Relaxed surfaces of TaNb2N5 (Cmcm)

Miller indices refer to the conventional cell with roughly a = 3.9 Å, b = 10.3 Å, c = 10.3 Å. A slab's termination, or an adsorbate's site, needn't be the most stable one. Unless it was free, the lattice is the bulk crystal's, which may come from another functional.

A (110) slab (50 N, 20 Nb and 10 Ta atoms), relaxed in r2SCAN with the first 32 atoms held:
80
Lattice="5.5001 0 0 0 10.3139 0 0 0 31.606" pbc="T T F"
N 3.232 1.226 12.352
N 3.232 3.93 12.352
Nb 4.051 5.775 12.66
Nb 4.051 9.695 12.66
Ta 4.705 2.578 12.905
N 5.087 7.735 13.049
N 0.252 0.782 13.298
N 0.252 4.375 13.298
N 3.955 5.939 14.689
N 3.955 9.531 14.689
N 4.62 2.578 14.938
Ta 5.002 7.735 15.082
Nb 0.156 0.618 15.327
Nb 0.156 4.539 15.327
N 0.975 6.383 15.634
N 0.975 9.087 15.634
N 1.873 1.226 15.972
N 1.873 3.93 15.972
Nb 2.692 5.775 16.279
Nb 2.692 9.695 16.279
Ta 3.346 2.578 16.524
N 3.729 7.735 16.668
N 4.393 0.782 16.917
N 4.393 4.375 16.917
N 2.597 5.939 18.308
N 2.597 9.531 18.308
N 3.261 2.578 18.557
Ta 3.644 7.735 18.701
Nb 4.298 0.618 18.946
Nb 4.298 4.539 18.946
N 5.117 6.383 19.254
N 5.117 9.087 19.254
N 1.39 5.936 7.435
N 1.39 9.535 7.435
N 2.05 2.578 7.782
Ta 2.206 7.735 7.975
Nb 2.731 0.647 8.176
Nb 2.731 4.51 8.176
N 3.797 6.43 8.331
N 3.797 9.04 8.331
N 4.69 1.214 8.648
N 4.69 3.943 8.648
Nb 5.428 5.762 8.92
Nb 5.428 9.708 8.92
Ta 0.547 2.578 9.223
N 1.098 7.735 9.486
N 1.737 0.742 9.734
N 1.737 4.415 9.734
N 5.312 5.947 11.044
N 5.312 9.524 11.044
N 0.473 2.578 11.282
Ta 0.845 7.735 11.49
Nb 1.506 0.598 11.752
Nb 1.506 4.559 11.752
N 2.321 6.386 12.074
N 2.321 9.085 12.074
N 0.528 1.229 19.532
N 0.528 3.928 19.532
Nb 1.342 5.755 19.854
Nb 1.342 9.716 19.854
Ta 2.003 2.578 20.116
N 2.375 7.735 20.324
N 3.037 0.79 20.562
N 3.037 4.367 20.562
N 1.111 5.899 21.872
N 1.111 9.572 21.872
N 1.75 2.578 22.12
Ta 2.301 7.735 22.383
Nb 2.92 0.606 22.686
Nb 2.92 4.551 22.686
N 3.659 6.371 22.958
N 3.659 9.1 22.958
N 4.552 1.273 23.275
N 4.552 3.884 23.275
Nb 0.117 5.804 23.43
Nb 0.117 9.667 23.43
Ta 0.643 2.578 23.631
N 0.799 7.735 23.824
N 1.459 0.779 24.171
N 1.459 4.378 24.171
